Relaxed surfaces of Zn2Ni11O13 (Immm)

Miller indices refer to the conventional cell with roughly a = 3.0 Å, b = 4.2 Å, c = 39.0 Å. A slab's termination, or an adsorbate's site, needn't be the most stable one. Unless it was free, the lattice is the bulk crystal's, which may come from another functional.

A (011) slab (44 Ni, 52 O and 8 Zn atoms), relaxed in HSE06+D4 with the first 61 atoms held:
104
Lattice="5.9095 0 0 1.4756 19.3437 0 0 0 22.2832" pbc="T T F"
Zn 1.474 11.596 5.846
O 2.919 10.384 5.934
O 5.939 10.385 5.942
Ni 1.472 8.985 6.133
Ni 4.427 9.097 6.075
O 2.973 7.597 6.266
O 5.893 7.597 6.266
Ni 1.481 6.162 6.425
Ni 4.435 6.172 6.424
O 2.961 4.704 6.556
O 5.92 4.704 6.556
Ni 1.492 3.252 6.741
Ni 4.447 3.254 6.741
O 2.972 1.792 6.888
O 5.926 1.793 6.889
Ni 1.501 0.348 7.059
Ni 4.455 0.348 7.059
O 1.496 18.233 7.209
O 4.451 18.23 7.21
Ni 2.974 16.792 7.375
Ni 5.935 16.792 7.375
O 1.493 15.328 7.514
O 4.448 15.335 7.516
O 1.49 12.472 7.629
Ni 3.003 13.9 7.684
Ni 5.895 13.899 7.684
O 4.443 12.429 7.848
Ni 3.021 10.878 7.91
Ni 5.855 10.877 7.918
O 4.438 9.395 8.145
O 1.484 9.421 8.165
Ni 2.962 7.935 8.294
Ni 5.917 7.935 8.294
O 1.485 6.483 8.452
O 4.439 6.483 8.452
Zn 2.962 4.974 8.616
Zn 5.917 4.974 8.616
O 1.485 3.466 8.779
O 4.439 3.466 8.779
Ni 2.962 2.015 8.937
Ni 5.917 2.015 8.937
O 1.485 0.555 9.095
O 4.439 0.555 9.095
Ni 1.483 18.442 9.254
Ni 4.438 18.442 9.254
O 2.96 16.985 9.412
O 5.915 16.985 9.412
Ni 1.483 15.526 9.57
Ni 4.438 15.526 9.57
O 2.96 14.074 9.728
O 5.915 14.074 9.728
Zn 1.483 12.567 9.892
Zn 4.438 12.567 9.892
O 2.96 11.057 10.055
O 5.915 11.057 10.055
Ni 1.483 9.606 10.213
Ni 4.438 9.606 10.213
O 2.96 8.142 10.372
O 5.915 8.142 10.372
Ni 1.483 6.683 10.53
Ni 4.438 6.683 10.53
O 2.959 5.208 10.67
O 5.914 5.208 10.67
Ni 1.481 3.739 10.847
Ni 4.436 3.739 10.847
O 2.959 2.279 11.005
O 5.914 2.28 11.005
Ni 1.479 0.814 11.157
Ni 4.435 0.814 11.157
O 1.48 18.697 11.3
O 4.434 18.693 11.306
Ni 2.954 17.23 11.475
Ni 5.913 17.231 11.474
O 4.435 15.73 11.611
O 1.479 15.759 11.63
O 1.485 12.723 11.932
Ni 2.895 14.28 11.855
Ni 5.975 14.279 11.862
Ni 2.938 11.249 12.103
Ni 5.952 11.249 12.103
O 4.441 12.673 12.176
O 1.489 9.807 12.281
O 4.444 9.811 12.283
Ni 2.974 8.351 12.407
Ni 5.923 8.35 12.407
O 1.49 6.915 12.608
O 4.445 6.912 12.609
Zn 2.958 5.431 12.748
Zn 5.913 5.43 12.748
O 1.472 3.966 12.927
O 4.428 3.965 12.926
Ni 2.945 2.507 13.039
Ni 5.9 2.503 13.039
O 1.47 1.068 13.207
O 4.424 1.068 13.206
Ni 1.465 18.957 13.333
Ni 4.42 18.969 13.339
O 2.929 17.545 13.506
O 5.918 17.544 13.505
Ni 4.421 16.159 13.635
Ni 1.467 16.039 13.694
O 2.981 14.754 13.845
Zn 4.425 13.56 13.94
O 5.869 14.756 13.85

A (011) slab with H added as an adsorbate (1 H, 44 Ni, 52 O and 8 Zn atoms, net moment 1 μB), relaxed in HSE06+D4 with the first 61 atoms held:
105
Lattice="5.9095 0 0 1.4756 19.3437 0 0 0 22.2832" pbc="T T F"
Zn 1.474 11.596 5.846
O 2.919 10.384 5.934
O 5.939 10.385 5.942
Ni 1.472 8.985 6.133
Ni 4.427 9.097 6.075
O 2.973 7.597 6.266
O 5.893 7.597 6.266
Ni 1.481 6.162 6.425
Ni 4.435 6.172 6.424
O 2.961 4.704 6.556
O 5.92 4.704 6.556
Ni 1.492 3.252 6.741
Ni 4.447 3.254 6.741
O 2.972 1.792 6.888
O 5.926 1.793 6.889
Ni 1.501 0.348 7.059
Ni 4.455 0.348 7.059
O 1.496 18.233 7.209
O 4.451 18.23 7.21
Ni 2.974 16.792 7.375
Ni 5.935 16.792 7.375
O 1.493 15.328 7.514
O 4.448 15.335 7.516
O 1.49 12.472 7.629
Ni 3.003 13.9 7.684
Ni 5.895 13.899 7.684
O 4.443 12.429 7.848
Ni 3.021 10.878 7.91
Ni 5.855 10.877 7.918
O 4.438 9.395 8.145
O 1.484 9.421 8.165
Ni 2.962 7.935 8.294
Ni 5.917 7.935 8.294
O 1.485 6.483 8.452
O 4.439 6.483 8.452
Zn 2.962 4.974 8.616
Zn 5.917 4.974 8.616
O 1.485 3.466 8.779
O 4.439 3.466 8.779
Ni 2.962 2.015 8.937
Ni 5.917 2.015 8.937
O 1.485 0.555 9.095
O 4.439 0.555 9.095
Ni 1.483 18.442 9.254
Ni 4.438 18.442 9.254
O 2.96 16.985 9.412
O 5.915 16.985 9.412
Ni 1.483 15.526 9.57
Ni 4.438 15.526 9.57
O 2.96 14.074 9.728
O 5.915 14.074 9.728
Zn 1.483 12.567 9.892
Zn 4.438 12.567 9.892
O 2.96 11.057 10.055
O 5.915 11.057 10.055
Ni 1.483 9.606 10.213
Ni 4.438 9.606 10.213
O 2.96 8.142 10.372
O 5.915 8.142 10.372
Ni 1.483 6.683 10.53
Ni 4.438 6.683 10.53
O 2.959 5.205 10.669
O 5.914 5.205 10.669
Ni 1.481 3.742 10.845
Ni 4.436 3.742 10.845
O 2.96 2.277 11.004
O 5.914 2.277 11.004
Ni 1.48 0.819 11.154
Ni 4.435 0.818 11.153
O 1.48 18.695 11.303
O 4.434 18.695 11.304
Ni 2.956 17.241 11.465
Ni 5.91 17.231 11.471
O 1.468 15.754 11.633
O 4.445 15.751 11.63
Ni 2.951 14.326 11.786
Ni 5.915 14.23 11.882
O 1.503 12.743 12
O 4.423 12.746 12.017
Ni 2.963 11.232 12.127
Ni 5.924 11.264 12.089
O 1.479 9.815 12.268
O 4.455 9.816 12.262
Ni 2.971 8.367 12.403
Ni 5.926 8.364 12.404
O 1.491 6.915 12.606
O 4.443 6.915 12.607
Zn 2.959 5.442 12.746
Zn 5.914 5.442 12.746
O 1.473 3.964 12.923
O 4.428 3.964 12.923
Ni 2.946 2.512 13.033
Ni 5.901 2.512 13.033
O 1.471 1.064 13.204
O 4.426 1.065 13.204
Ni 1.462 18.97 13.329
Ni 4.424 18.97 13.33
O 2.946 17.545 13.504
O 5.901 17.53 13.51
Ni 1.501 16.108 13.664
Ni 4.397 16.105 13.661
O 2.948 14.771 13.849
Zn 3.033 12.911 13.883
O 5.905 14.802 13.855
H 5.917 14.108 14.512

A (011) slab with H added as an adsorbate (1 H, 44 Ni, 52 O and 8 Zn atoms, net moment 1 μB), relaxed in r2SCAN+U with the first 31 atoms held:
105
Lattice="5.9331 0 0 1.4822 19.4157 0 0 0 22.3176" pbc="T T F"
Zn 4.449 11.625 5.842
O 2.998 10.429 5.925
O 5.898 10.428 5.921
Ni 4.447 9.015 6.128
Ni 1.48 9.132 6.071
O 2.951 7.623 6.257
O 5.95 7.623 6.257
Ni 1.485 6.195 6.428
Ni 4.452 6.185 6.428
O 2.973 4.721 6.554
O 5.937 4.721 6.554
Ni 1.492 3.268 6.746
Ni 4.459 3.266 6.746
O 2.976 1.8 6.882
O 5.944 1.8 6.882
Ni 1.497 0.349 7.065
Ni 4.464 0.349 7.065
O 1.494 18.295 7.204
O 4.461 18.298 7.203
Ni 2.983 16.851 7.383
Ni 5.944 16.851 7.383
O 1.493 15.386 7.514
O 4.459 15.379 7.512
O 4.457 12.513 7.618
Ni 2.947 13.943 7.694
Ni 5.973 13.943 7.694
Ni 2.91 10.913 7.922
Ni 5.998 10.913 7.917
O 1.49 12.472 7.86
O 1.487 9.431 8.153
O 4.455 9.457 8.173
Ni 5.941 7.949 8.302
Ni 2.97 7.951 8.302
O 1.49 6.492 8.481
O 4.456 6.497 8.475
Zn 2.97 4.989 8.616
Zn 5.938 4.989 8.616
O 1.485 3.478 8.8
O 4.452 3.479 8.8
Ni 2.968 2.036 8.947
Ni 5.935 2.036 8.947
O 1.483 0.568 9.113
O 4.449 0.569 9.113
Ni 1.482 18.524 9.262
Ni 4.45 18.524 9.264
O 2.961 17.053 9.435
O 5.934 17.054 9.432
Ni 1.481 15.583 9.605
Ni 4.452 15.587 9.588
O 2.985 14.119 9.766
O 5.921 14.116 9.77
Zn 1.493 12.62 9.902
Zn 4.458 12.61 9.931
O 2.979 11.128 10.038
O 5.94 11.13 10.041
Ni 1.491 9.646 10.219
Ni 4.463 9.649 10.212
O 2.973 8.172 10.394
O 5.942 8.17 10.392
Ni 1.491 6.703 10.559
Ni 4.457 6.704 10.558
O 2.971 5.224 10.693
O 5.936 5.224 10.693
Ni 1.483 3.761 10.881
Ni 4.45 3.76 10.881
O 2.965 2.291 11.038
O 5.932 2.291 11.038
Ni 1.479 0.825 11.191
Ni 4.445 0.825 11.19
O 1.476 18.767 11.337
O 4.443 18.766 11.337
Ni 2.952 17.297 11.501
Ni 5.925 17.293 11.509
O 1.454 15.794 11.683
O 4.447 15.815 11.665
Ni 3.003 14.328 11.887
Ni 5.897 14.282 11.892
O 4.465 12.765 11.991
Ni 3.012 11.294 12.105
Ni 5.944 11.313 12.13
O 1.503 12.794 12.088
O 1.503 9.866 12.274
O 4.473 9.857 12.281
Ni 2.986 8.402 12.434
Ni 5.955 8.403 12.432
O 1.499 6.944 12.641
O 4.466 6.944 12.639
Zn 2.971 5.468 12.788
Zn 5.936 5.468 12.788
O 1.474 3.992 12.964
O 4.441 3.99 12.965
Ni 2.952 2.529 13.081
Ni 5.92 2.53 13.081
O 1.47 1.076 13.249
O 4.436 1.074 13.25
Ni 1.459 19.049 13.376
Ni 4.432 19.045 13.377
O 2.945 17.62 13.546
O 5.912 17.591 13.562
Ni 1.478 16.186 13.719
Ni 4.384 16.169 13.691
O 2.91 14.824 13.889
O 5.874 14.801 13.906
Zn 1.916 13.199 14.114
H 5.526 14.156 14.533

A (011) slab with H added as an adsorbate (1 H, 44 Ni, 52 O and 8 Zn atoms, net moment 1 μB), relaxed in r2SCAN+U with the first 31 atoms held:
105
Lattice="5.9331 0 0 1.4822 19.4157 0 0 0 22.3176" pbc="T T F"
Zn 1.479 13.589 5.842
O 2.929 14.786 5.92
O 5.962 14.785 5.924
Ni 4.443 16.079 6.072
Ni 1.476 16.197 6.128
O 2.977 17.587 6.261
O 5.912 17.588 6.261
Ni 1.475 19.021 6.429
Ni 4.442 19.011 6.428
O 1.477 1.054 6.568
O 4.447 1.055 6.568
Ni 2.96 2.498 6.738
Ni 5.927 2.501 6.738
O 1.482 3.967 6.858
O 4.447 3.968 6.858
Zn 2.969 5.44 7.032
Zn 5.935 5.44 7.032
O 1.491 6.929 7.178
O 4.458 6.932 7.18
Ni 2.975 8.377 7.378
Ni 5.948 8.377 7.378
O 1.492 9.846 7.512
O 4.458 9.84 7.513
O 1.49 12.709 7.62
Ni 3.006 11.282 7.695
Ni 5.912 11.282 7.695
O 4.456 12.753 7.859
Ni 3.03 14.31 7.918
Ni 5.875 14.311 7.924
O 1.486 15.77 8.171
O 4.452 15.796 8.151
Ni 2.97 17.277 8.301
Ni 5.933 17.276 8.301
O 1.485 18.75 8.475
O 4.452 18.754 8.48
Ni 1.486 0.801 8.623
Ni 4.452 0.801 8.623
O 2.97 2.275 8.783
O 5.937 2.274 8.784
Ni 1.486 3.736 8.938
Ni 4.453 3.736 8.938
O 2.97 5.209 9.125
O 5.937 5.209 9.126
Ni 1.488 6.681 9.257
Ni 4.454 6.682 9.258
O 2.972 8.154 9.42
O 5.934 8.157 9.423
Ni 1.497 9.626 9.588
Ni 4.445 9.628 9.592
O 2.943 11.108 9.779
O 5.962 11.088 9.756
Zn 1.478 12.61 9.942
Zn 4.461 12.607 9.912
O 2.95 14.084 10.041
O 5.954 14.094 10.027
Ni 1.486 15.569 10.21
Ni 4.453 15.57 10.214
O 2.972 17.043 10.376
O 5.931 17.043 10.379
Ni 1.486 18.505 10.548
Ni 4.453 18.507 10.55
O 1.485 0.555 10.705
O 4.454 0.555 10.705
Ni 2.97 2.013 10.872
Ni 5.937 2.013 10.872
O 1.487 3.462 11.021
O 4.453 3.462 11.021
Zn 2.971 4.96 11.201
Zn 5.937 4.959 11.203
O 1.489 6.475 11.34
O 4.455 6.476 11.341
Ni 2.971 7.926 11.513
Ni 5.94 7.918 11.505
O 1.503 9.412 11.673
O 4.442 9.412 11.662
Ni 5.931 10.84 11.826
Ni 2.975 10.938 11.919
O 4.47 12.435 12.018
O 1.472 12.433 12.076
Ni 2.977 13.915 12.107
Ni 5.936 13.95 12.16
O 1.503 15.371 12.276
O 4.448 15.369 12.265
Ni 2.978 16.831 12.422
Ni 5.947 16.829 12.422
O 1.492 18.283 12.611
O 4.462 18.282 12.613
Ni 1.497 0.327 12.752
Ni 4.463 0.327 12.752
O 2.976 1.784 12.942
O 5.943 1.784 12.942
Ni 1.492 3.241 13.074
Ni 4.459 3.241 13.074
O 2.972 4.705 13.27
O 5.938 4.706 13.27
Ni 1.489 6.169 13.385
Ni 4.448 6.168 13.385
O 2.967 7.616 13.567
O 5.935 7.603 13.56
Ni 4.481 9.048 13.707
Ni 1.457 9.055 13.714
O 2.979 10.362 13.894
O 5.934 10.398 13.887
Zn 6.039 12.264 13.911
H 3.026 11.059 14.553

A (011) slab with H added as an adsorbate (1 H, 44 Ni, 52 O and 8 Zn atoms, net moment 1 μB), relaxed in r2SCAN+U with the first 31 atoms held:
105
Lattice="5.9331 0 0 1.4822 19.4157 0 0 0 22.3176" pbc="T T F"
Zn 1.479 13.589 5.842
O 2.929 14.786 5.92
O 5.962 14.785 5.924
Ni 4.443 16.079 6.072
Ni 1.476 16.197 6.128
O 2.977 17.587 6.261
O 5.912 17.588 6.261
Ni 1.475 19.021 6.429
Ni 4.442 19.011 6.428
O 1.477 1.054 6.568
O 4.447 1.055 6.568
Ni 2.96 2.498 6.738
Ni 5.927 2.501 6.738
O 1.482 3.967 6.858
O 4.447 3.968 6.858
Zn 2.969 5.44 7.032
Zn 5.935 5.44 7.032
O 1.491 6.929 7.178
O 4.458 6.932 7.18
Ni 2.975 8.377 7.378
Ni 5.948 8.377 7.378
O 1.492 9.846 7.512
O 4.458 9.84 7.513
O 1.49 12.709 7.62
Ni 3.006 11.282 7.695
Ni 5.912 11.282 7.695
O 4.456 12.753 7.859
Ni 3.03 14.31 7.918
Ni 5.875 14.311 7.924
O 1.486 15.77 8.171
O 4.452 15.796 8.151
Ni 2.968 17.279 8.306
Ni 5.933 17.28 8.304
O 1.484 18.748 8.476
O 4.451 18.751 8.481
Ni 1.485 0.805 8.625
Ni 4.451 0.806 8.626
O 2.97 2.275 8.783
O 5.937 2.275 8.783
Ni 1.487 3.741 8.941
Ni 4.453 3.741 8.941
O 2.972 5.212 9.125
O 5.939 5.211 9.125
Ni 1.491 6.683 9.259
Ni 4.458 6.684 9.261
O 2.974 8.162 9.414
O 5.94 8.162 9.415
Ni 1.494 9.625 9.591
Ni 4.457 9.625 9.582
O 2.927 11.133 9.771
O 5.983 11.125 9.771
Zn 1.479 12.628 9.793
Zn 4.462 12.61 9.92
O 5.97 14.063 10.045
O 2.925 14.062 10.072
Ni 1.472 15.564 10.233
Ni 4.455 15.568 10.22
O 2.966 17.033 10.382
O 5.927 17.038 10.381
Ni 1.483 18.51 10.55
Ni 4.449 18.511 10.553
O 1.483 0.557 10.705
O 4.452 0.557 10.705
Ni 2.97 2.022 10.875
Ni 5.936 2.022 10.875
O 1.488 3.468 11.021
O 4.454 3.468 11.02
Zn 2.975 4.973 11.212
Zn 5.942 4.973 11.212
O 1.497 6.481 11.334
O 4.462 6.484 11.339
Ni 2.976 7.93 11.516
Ni 5.956 7.929 11.518
O 4.467 9.407 11.606
O 1.504 9.426 11.659
Ni 3.003 10.868 11.875
Ni 5.935 10.861 11.866
O 4.435 12.442 12.024
Ni 2.978 13.965 12.148
O 1.481 12.465 12.319
Ni 5.87 13.927 12.274
O 1.477 15.369 12.307
O 4.437 15.385 12.26
Ni 2.963 16.849 12.433
Ni 5.94 16.842 12.43
O 1.486 18.293 12.61
O 4.456 18.29 12.613
Ni 1.494 0.346 12.755
Ni 4.46 0.345 12.755
O 2.975 1.797 12.942
O 5.943 1.796 12.942
Ni 1.494 3.266 13.079
Ni 4.461 3.264 13.078
H 1.506 12.136 13.24
O 2.978 4.725 13.272
O 5.942 4.722 13.271
Ni 1.493 6.213 13.396
Ni 4.461 6.204 13.394
O 2.967 7.645 13.56
O 5.958 7.634 13.558
Ni 4.468 9.071 13.691
Ni 1.514 9.184 13.737
O 3.066 10.51 13.843
O 5.905 10.465 13.83
Zn 4.53 11.843 14.104

A (011) slab with H added as an adsorbate (1 H, 44 Ni, 52 O and 8 Zn atoms, net moment 1 μB), relaxed in r2SCAN+U with the first 31 atoms held:
105
Lattice="5.9331 0 0 1.4822 19.4157 0 0 0 22.3176" pbc="T T F"
Zn 1.479 13.589 5.842
O 2.929 14.786 5.92
O 5.962 14.785 5.924
Ni 4.443 16.079 6.072
Ni 1.476 16.197 6.128
O 2.977 17.587 6.261
O 5.912 17.588 6.261
Ni 1.475 19.021 6.429
Ni 4.442 19.011 6.428
O 1.477 1.054 6.568
O 4.447 1.055 6.568
Ni 2.96 2.498 6.738
Ni 5.927 2.501 6.738
O 1.482 3.967 6.858
O 4.447 3.968 6.858
Zn 2.969 5.44 7.032
Zn 5.935 5.44 7.032
O 1.491 6.929 7.178
O 4.458 6.932 7.18
Ni 2.975 8.377 7.378
Ni 5.948 8.377 7.378
O 1.492 9.846 7.512
O 4.458 9.84 7.513
O 1.49 12.709 7.62
Ni 3.006 11.282 7.695
Ni 5.912 11.282 7.695
O 4.456 12.753 7.859
Ni 3.03 14.31 7.918
Ni 5.875 14.311 7.924
O 1.486 15.77 8.171
O 4.452 15.796 8.151
Ni 2.97 17.282 8.304
Ni 5.936 17.28 8.304
O 1.487 18.749 8.476
O 4.453 18.751 8.481
Ni 1.487 0.806 8.625
Ni 4.452 0.806 8.625
O 2.97 2.275 8.783
O 5.937 2.275 8.783
Ni 1.485 3.742 8.941
Ni 4.451 3.742 8.941
O 2.968 5.211 9.125
O 5.934 5.211 9.125
Ni 1.485 6.683 9.259
Ni 4.451 6.685 9.261
O 2.966 8.163 9.414
O 5.931 8.162 9.414
Ni 1.483 9.625 9.592
Ni 4.453 9.625 9.584
O 2.923 11.128 9.772
O 5.981 11.132 9.772
Zn 1.493 12.626 9.792
Zn 4.449 12.605 9.922
O 2.936 14.063 10.059
O 5.981 14.063 10.07
Ni 1.499 15.565 10.232
Ni 4.452 15.572 10.216
O 2.976 17.038 10.38
O 5.938 17.035 10.379
Ni 1.489 18.511 10.55
Ni 4.457 18.512 10.553
O 1.487 0.557 10.705
O 4.455 0.557 10.705
Ni 2.97 2.023 10.875
Ni 5.937 2.023 10.875
O 1.485 3.467 11.02
O 4.452 3.467 11.02
Zn 2.967 4.973 11.212
Zn 5.933 4.973 11.212
O 1.481 6.481 11.333
O 4.448 6.483 11.338
Ni 2.956 7.93 11.518
Ni 5.936 7.929 11.516
O 4.444 9.409 11.608
O 1.475 9.426 11.658
Ni 2.98 10.863 11.873
Ni 5.909 10.87 11.883
O 4.474 12.445 12.02
Ni 5.93 13.962 12.146
Ni 3.038 13.934 12.241
O 1.498 12.468 12.333
O 1.504 15.366 12.304
O 4.477 15.388 12.256
Ni 2.984 16.844 12.429
Ni 5.959 16.849 12.43
O 1.5 18.292 12.61
O 4.464 18.29 12.612
Ni 1.5 0.345 12.755
Ni 4.465 0.346 12.755
O 2.976 1.795 12.941
O 5.943 1.795 12.941
Ni 1.489 3.265 13.078
Ni 4.456 3.264 13.078
O 2.967 4.72 13.27
O 5.932 4.722 13.271
H 1.482 12.152 13.26
Ni 1.475 6.212 13.396
Ni 4.441 6.202 13.394
O 2.944 7.631 13.558
O 5.932 7.639 13.558
Ni 4.429 9.07 13.693
Ni 1.456 9.176 13.734
O 2.992 10.466 13.835
O 5.845 10.494 13.848
Zn 4.391 11.831 14.144

A (011) slab with H added as an adsorbate (1 H, 44 Ni, 52 O and 8 Zn atoms, net moment 1 μB), relaxed in r2SCAN+U with the first 31 atoms held:
105
Lattice="5.9331 0 0 1.4822 19.4157 0 0 0 22.3176" pbc="T T F"
Zn 4.449 11.625 5.842
O 2.998 10.429 5.925
O 5.898 10.428 5.921
Ni 4.447 9.015 6.128
Ni 1.48 9.132 6.071
O 2.951 7.623 6.257
O 5.95 7.623 6.257
Ni 1.485 6.195 6.428
Ni 4.452 6.185 6.428
O 2.973 4.721 6.554
O 5.937 4.721 6.554
Ni 1.492 3.268 6.746
Ni 4.459 3.266 6.746
O 2.976 1.8 6.882
O 5.944 1.8 6.882
Ni 1.497 0.349 7.065
Ni 4.464 0.349 7.065
O 1.494 18.295 7.204
O 4.461 18.298 7.203
Ni 2.983 16.851 7.383
Ni 5.944 16.851 7.383
O 1.493 15.386 7.514
O 4.459 15.379 7.512
O 4.457 12.513 7.618
Ni 2.947 13.943 7.694
Ni 5.973 13.943 7.694
Ni 2.91 10.913 7.922
Ni 5.998 10.913 7.917
O 1.49 12.472 7.86
O 1.487 9.431 8.153
O 4.455 9.457 8.173
Ni 2.969 7.946 8.305
Ni 5.937 7.947 8.307
O 1.487 6.494 8.481
O 4.453 6.498 8.476
Zn 2.969 4.982 8.619
Zn 5.938 4.983 8.619
O 1.487 3.477 8.8
O 4.454 3.478 8.8
Ni 2.972 2.032 8.95
Ni 5.938 2.032 8.95
O 1.489 0.567 9.112
O 4.455 0.567 9.112
Ni 1.49 18.524 9.267
Ni 4.456 18.525 9.265
O 2.972 17.05 9.426
O 5.94 17.05 9.425
Ni 1.489 15.591 9.584
Ni 4.459 15.591 9.591
Zn 4.446 12.589 9.794
O 3.015 14.092 9.773
O 5.892 14.084 9.771
Zn 1.494 12.609 9.921
O 3.003 11.156 10.06
O 5.893 11.156 10.074
Ni 1.489 9.645 10.224
Ni 4.44 9.651 10.236
O 2.961 8.173 10.396
O 5.933 8.177 10.395
Ni 1.483 6.697 10.562
Ni 4.45 6.697 10.559
O 2.969 5.221 10.693
O 5.934 5.222 10.693
Ni 1.487 3.751 10.885
Ni 4.453 3.751 10.885
O 2.972 2.286 11.039
O 5.939 2.286 11.039
Ni 1.49 0.816 11.198
Ni 4.457 0.816 11.198
O 1.492 18.762 11.336
O 4.459 18.764 11.332
Ni 2.985 17.298 11.515
Ni 5.938 17.297 11.513
O 1.497 15.819 11.606
O 4.467 15.798 11.657
Ni 2.966 14.361 11.863
Ni 5.965 14.354 11.872
O 1.464 12.784 12.02
Ni 5.944 11.258 12.148
O 1.468 9.837 12.26
O 4.445 9.852 12.306
Ni 2.903 11.295 12.254
O 4.45 12.755 12.316
Ni 2.973 8.385 12.442
Ni 5.928 8.377 12.443
O 1.487 6.932 12.641
O 4.45 6.928 12.638
Zn 2.966 5.444 12.793
Zn 5.934 5.444 12.793
O 1.482 3.977 12.966
O 4.448 3.976 12.967
Ni 2.963 2.5 13.088
Ni 5.929 2.502 13.088
H 4.471 13.079 13.238
O 1.482 1.055 13.252
O 4.451 1.053 13.253
Ni 1.484 19.006 13.388
Ni 4.45 18.998 13.39
O 2.984 17.579 13.549
O 5.926 17.567 13.551
Ni 4.477 16.032 13.736
Ni 1.496 16.143 13.687
O 6.029 14.706 13.841
O 2.936 14.752 13.827
Zn 1.562 13.375 14.103

A (011) slab with H added as an adsorbate (1 H, 44 Ni, 52 O and 8 Zn atoms, net moment 1 μB), relaxed in r2SCAN+U with the first 31 atoms held:
105
Lattice="5.9331 0 0 1.4822 19.4157 0 0 0 22.3176" pbc="T T F"
Zn 4.449 11.625 5.842
O 2.998 10.429 5.925
O 5.898 10.428 5.921
Ni 4.447 9.015 6.128
Ni 1.48 9.132 6.071
O 2.951 7.623 6.257
O 5.95 7.623 6.257
Ni 1.485 6.195 6.428
Ni 4.452 6.185 6.428
O 2.973 4.721 6.554
O 5.937 4.721 6.554
Ni 1.492 3.268 6.746
Ni 4.459 3.266 6.746
O 2.976 1.8 6.882
O 5.944 1.8 6.882
Ni 1.497 0.349 7.065
Ni 4.464 0.349 7.065
O 1.494 18.295 7.204
O 4.461 18.298 7.203
Ni 2.983 16.851 7.383
Ni 5.944 16.851 7.383
O 1.493 15.386 7.514
O 4.459 15.379 7.512
O 4.457 12.513 7.618
Ni 2.947 13.943 7.694
Ni 5.973 13.943 7.694
Ni 2.91 10.913 7.922
Ni 5.998 10.913 7.917
O 1.49 12.472 7.86
O 1.487 9.431 8.153
O 4.455 9.457 8.173
Ni 2.973 7.947 8.306
Ni 5.94 7.945 8.305
O 1.49 6.494 8.481
O 4.456 6.498 8.475
Zn 2.97 4.982 8.619
Zn 5.939 4.982 8.619
O 1.486 3.477 8.8
O 4.452 3.478 8.8
Ni 2.969 2.032 8.95
Ni 5.935 2.032 8.95
O 1.484 0.567 9.112
O 4.45 0.567 9.112
Ni 1.483 18.523 9.266
Ni 4.45 18.524 9.264
O 2.963 17.049 9.425
O 5.932 17.049 9.425
Ni 1.485 15.589 9.585
Ni 4.448 15.59 9.594
Zn 4.463 12.589 9.788
O 3.014 14.085 9.773
O 5.889 14.091 9.773
Zn 1.48 12.609 9.922
O 3.017 11.155 10.071
O 5.904 11.153 10.054
Ni 1.487 9.647 10.219
Ni 4.469 9.652 10.235
O 2.974 8.177 10.395
O 5.946 8.174 10.394
Ni 1.493 6.697 10.562
Ni 4.458 6.698 10.559
O 2.972 5.223 10.693
O 5.937 5.222 10.693
Ni 1.484 3.751 10.885
Ni 4.45 3.751 10.885
O 2.965 2.287 11.039
O 5.932 2.287 11.038
Ni 1.479 0.816 11.198
Ni 4.446 0.816 11.198
O 1.477 18.762 11.335
O 4.443 18.764 11.331
Ni 2.965 17.297 11.512
Ni 5.918 17.296 11.514
O 1.474 15.818 11.608
O 4.438 15.797 11.659
Ni 2.938 14.351 11.881
Ni 5.942 14.357 11.871
O 1.507 12.781 12.012
Ni 2.971 11.261 12.146
O 1.515 9.84 12.257
O 4.474 9.856 12.306
Ni 6.01 11.298 12.256
O 4.461 12.76 12.33
Ni 2.996 8.378 12.44
Ni 5.954 8.387 12.44
O 1.501 6.934 12.641
O 4.471 6.931 12.638
Zn 2.97 5.444 12.793
Zn 5.938 5.446 12.793
O 1.475 3.978 12.966
O 4.44 3.978 12.966
Ni 2.953 2.501 13.088
Ni 5.919 2.503 13.088
O 1.469 1.056 13.252
O 4.437 1.058 13.251
H 4.448 13.072 13.258
Ni 1.462 19.01 13.387
Ni 4.43 19.001 13.389
O 2.957 17.574 13.548
O 5.901 17.583 13.548
Ni 4.413 16.042 13.73
Ni 1.456 16.148 13.689
O 2.866 14.722 13.849
O 5.952 14.756 13.835
Zn 1.409 13.396 14.152
